Relaxed surfaces of CaIrIn (Pnma)

Miller indices refer to the conventional cell with roughly a = 7.2 Å, b = 4.4 Å, c = 8.2 Å. A slab's termination, or an adsorbate's site, needn't be the most stable one. Unless it was free, the lattice is the bulk crystal's, which may come from another functional.

A (101) slab (8 Ca, 8 In and 8 Ir atoms), relaxed in r2SCAN:
24
Lattice="4.3422 0 0 0 11.0191 0 0 0 24.2973" pbc="T T F"
Ca 3.257 10.451 7.474
Ir 1.086 8.323 7.706
Ca 1.086 5.348 7.831
In 3.257 2.708 8.175
Ir 1.086 1.227 8.801
In 3.257 7.482 8.977
Ir 3.257 4.896 9.834
In 1.086 9.785 9.923
In 1.086 3.381 10.557
Ca 3.257 0.973 11.044
Ca 1.086 6.73 11.327
Ir 3.257 8.929 11.36
Ir 1.086 2.09 12.938
Ca 3.257 4.289 12.971
Ca 1.086 10.046 13.254
In 3.257 7.638 13.741
In 3.257 1.234 14.374
Ir 1.086 6.123 14.464
In 1.086 3.537 15.32
Ir 3.257 9.792 15.497
In 1.086 8.311 16.122
Ca 3.257 5.671 16.467
Ir 3.257 2.696 16.591
Ca 1.086 0.568 16.823

A (101) slab with C added as an adsorbate (1 C, 16 Ca, 16 In and 16 Ir atoms), relaxed in r2SCAN with the first 30 atoms held:
49
Lattice="8.6844 0 0 0 11.0191 0 0 0 24.2973" pbc="T T F"
Ca 3.257 10.451 6.224
Ca 7.599 10.451 6.224
Ir 1.086 8.323 6.456
Ir 5.428 8.323 6.456
Ca 1.086 5.348 6.581
Ca 5.428 5.348 6.581
In 3.257 2.708 6.925
In 7.599 2.708 6.925
Ir 1.086 1.227 7.551
Ir 5.428 1.227 7.551
In 3.257 7.482 7.727
In 7.599 7.482 7.727
Ir 3.257 4.896 8.584
Ir 7.599 4.896 8.584
In 1.086 9.785 8.673
In 5.428 9.785 8.673
In 1.086 3.381 9.307
In 5.428 3.381 9.307
Ca 3.257 0.973 9.794
Ca 7.599 0.973 9.794
Ca 1.086 6.73 10.077
Ca 5.428 6.73 10.077
Ir 3.257 8.929 10.11
Ir 7.599 8.929 10.11
Ir 1.086 2.09 11.688
Ir 5.428 2.09 11.688
Ca 3.257 4.289 11.721
Ca 7.599 4.289 11.721
Ca 1.086 10.046 12.004
Ca 5.428 10.046 12.004
In 3.316 7.625 12.487
In 7.539 7.625 12.487
Ir 1.086 6.2 13.128
In 3.253 1.253 13.214
In 7.603 1.253 13.214
Ir 5.428 5.998 13.244
In 1.086 3.656 13.81
In 5.428 3.422 14.271
Ir 3.29 9.772 14.256
Ir 7.565 9.772 14.256
In 1.086 8.267 14.839
In 5.428 8.218 14.875
Ca 3.238 5.672 15.237
Ca 7.618 5.672 15.237
Ca 1.086 0.275 15.636
Ca 5.428 0.408 15.616
Ir 2.88 2.719 15.596
Ir 7.975 2.719 15.596
C 1.086 2.784 16.064

A (101) slab with C added as an adsorbate (1 C, 16 Ca, 16 In and 16 Ir atoms), relaxed in r2SCAN with the first 30 atoms held:
49
Lattice="8.6844 0 0 0 11.0191 0 0 0 24.2973" pbc="T T F"
Ca 3.257 10.451 6.224
Ca 7.599 10.451 6.224
Ir 1.086 8.323 6.456
Ir 5.428 8.323 6.456
Ca 1.086 5.348 6.581
Ca 5.428 5.348 6.581
In 3.257 2.708 6.925
In 7.599 2.708 6.925
Ir 1.086 1.227 7.551
Ir 5.428 1.227 7.551
In 3.257 7.482 7.727
In 7.599 7.482 7.727
Ir 3.257 4.896 8.584
Ir 7.599 4.896 8.584
In 1.086 9.785 8.673
In 5.428 9.785 8.673
In 1.086 3.381 9.307
In 5.428 3.381 9.307
Ca 3.257 0.973 9.794
Ca 7.599 0.973 9.794
Ca 1.086 6.73 10.077
Ca 5.428 6.73 10.077
Ir 3.257 8.929 10.11
Ir 7.599 8.929 10.11
Ir 1.086 2.09 11.688
Ir 5.428 2.09 11.688
Ca 3.257 4.289 11.721
Ca 7.599 4.289 11.721
Ca 1.086 10.046 12.004
Ca 5.428 10.046 12.004
In 7.599 7.587 12.464
In 3.257 7.672 12.512
In 3.257 1.188 12.996
In 7.599 1.244 13.116
Ir 1.108 6.072 13.221
Ir 5.406 6.072 13.221
In 1.16 3.487 14.126
In 5.353 3.487 14.126
Ir 7.599 9.762 14.197
Ir 3.257 9.868 14.555
In 1.054 8.28 14.871
In 5.459 8.28 14.871
Ca 7.599 5.681 15.211
Ca 3.257 5.781 15.208
Ir 7.599 2.76 15.337
Ir 3.257 2.302 15.447
C 3.257 0.459 15.471
Ca 0.731 0.517 15.737
Ca 5.782 0.517 15.737

A (101) slab with O added as an adsorbate (16 Ca, 16 In, 16 Ir and 1 O atoms), relaxed in r2SCAN with the first 30 atoms held:
49
Lattice="8.6844 0 0 0 11.0191 0 0 0 24.2973" pbc="T T F"
Ca 3.257 10.451 6.224
Ca 7.599 10.451 6.224
Ir 1.086 8.323 6.456
Ir 5.428 8.323 6.456
Ca 1.086 5.348 6.581
Ca 5.428 5.348 6.581
In 3.257 2.708 6.925
In 7.599 2.708 6.925
Ir 1.086 1.227 7.551
Ir 5.428 1.227 7.551
In 3.257 7.482 7.727
In 7.599 7.482 7.727
Ir 3.257 4.896 8.584
Ir 7.599 4.896 8.584
In 1.086 9.785 8.673
In 5.428 9.785 8.673
In 1.086 3.381 9.307
In 5.428 3.381 9.307
Ca 3.257 0.973 9.794
Ca 7.599 0.973 9.794
Ca 1.086 6.73 10.077
Ca 5.428 6.73 10.077
Ir 3.257 8.929 10.11
Ir 7.599 8.929 10.11
Ir 1.086 2.09 11.688
Ir 5.428 2.09 11.688
Ca 3.257 4.289 11.721
Ca 7.599 4.289 11.721
Ca 1.086 10.046 12.004
Ca 5.428 10.046 12.004
In 3.261 7.623 12.494
In 7.594 7.623 12.495
Ir 1.085 6.092 12.976
In 3.265 1.24 13.123
In 7.59 1.24 13.123
Ir 5.427 6.168 13.223
In 1.086 3.551 14.005
In 5.428 3.643 14.139
Ir 3.266 9.787 14.218
Ir 7.59 9.787 14.218
In 1.086 8.343 14.863
In 5.428 8.324 14.864
Ir 3.238 2.721 15.31
Ir 7.618 2.721 15.31
Ca 1.086 0.599 15.547
Ca 2.97 5.761 15.453
Ca 7.889 5.76 15.456
Ca 5.428 0.597 15.557
O 1.087 6.636 16.098

A (101) slab with O added as an adsorbate (16 Ca, 16 In, 16 Ir and 1 O atoms), relaxed in r2SCAN with the first 30 atoms held:
49
Lattice="8.6844 0 0 0 11.0191 0 0 0 24.2973" pbc="T T F"
Ca 3.257 10.451 6.224
Ca 7.599 10.451 6.224
Ir 1.086 8.323 6.456
Ir 5.428 8.323 6.456
Ca 1.086 5.348 6.581
Ca 5.428 5.348 6.581
In 3.257 2.708 6.925
In 7.599 2.708 6.925
Ir 1.086 1.227 7.551
Ir 5.428 1.227 7.551
In 3.257 7.482 7.727
In 7.599 7.482 7.727
Ir 3.257 4.896 8.584
Ir 7.599 4.896 8.584
In 1.086 9.785 8.673
In 5.428 9.785 8.673
In 1.086 3.381 9.307
In 5.428 3.381 9.307
Ca 3.257 0.973 9.794
Ca 7.599 0.973 9.794
Ca 1.086 6.73 10.077
Ca 5.428 6.73 10.077
Ir 3.257 8.929 10.11
Ir 7.599 8.929 10.11
Ir 1.086 2.09 11.688
Ir 5.428 2.09 11.688
Ca 3.257 4.289 11.721
Ca 7.599 4.289 11.721
Ca 1.086 10.046 12.004
Ca 5.428 10.046 12.004
In 3.257 7.614 12.455
In 7.599 7.666 12.502
In 3.257 1.217 13.107
In 7.598 1.219 13.188
Ir 1.079 6.136 13.199
Ir 5.435 6.136 13.2
In 1.089 3.548 14.059
In 5.423 3.548 14.059
Ir 3.257 9.735 14.182
Ir 7.602 9.786 14.289
In 1.07 8.309 14.877
In 5.447 8.312 14.877
Ca 3.257 5.737 15.21
Ca 7.599 5.667 15.217
Ir 3.255 2.714 15.314
Ir 7.598 2.721 15.338
Ca 1.317 0.517 15.834
Ca 5.19 0.521 15.84
O 3.251 1.302 16.663

A (101) slab (16 Ca, 16 In and 16 Ir atoms), relaxed in r2SCAN with the first 30 atoms held:
48
Lattice="8.6844 0 0 0 11.0191 0 0 0 24.2973" pbc="T T F"
Ca 3.257 10.451 6.224
Ca 7.599 10.451 6.224
Ir 1.086 8.323 6.456
Ir 5.428 8.323 6.456
Ca 1.086 5.348 6.581
Ca 5.428 5.348 6.581
In 3.257 2.708 6.925
In 7.599 2.708 6.925
Ir 1.086 1.227 7.551
Ir 5.428 1.227 7.551
In 3.257 7.482 7.727
In 7.599 7.482 7.727
Ir 3.257 4.896 8.584
Ir 7.599 4.896 8.584
In 1.086 9.785 8.673
In 5.428 9.785 8.673
In 1.086 3.381 9.307
In 5.428 3.381 9.307
Ca 3.257 0.973 9.794
Ca 7.599 0.973 9.794
Ca 1.086 6.73 10.077
Ca 5.428 6.73 10.077
Ir 3.257 8.929 10.11
Ir 7.599 8.929 10.11
Ir 1.086 2.09 11.688
Ir 5.428 2.09 11.688
Ca 3.257 4.289 11.721
Ca 7.599 4.289 11.721
Ca 1.086 10.046 12.004
Ca 5.428 10.046 12.004
In 3.256 7.641 12.49
In 7.599 7.641 12.49
In 3.256 1.231 13.127
In 7.599 1.231 13.127
Ir 1.085 6.118 13.21
Ir 5.427 6.119 13.212
In 1.086 3.534 14.072
In 5.428 3.531 14.07
Ir 3.257 9.787 14.249
Ir 7.599 9.787 14.249
In 1.086 8.3 14.877
In 5.428 8.301 14.881
Ca 3.258 5.668 15.219
Ca 7.601 5.667 15.222
Ir 3.258 2.692 15.345
Ir 7.598 2.692 15.345
Ca 1.086 0.562 15.571
Ca 5.428 0.562 15.573
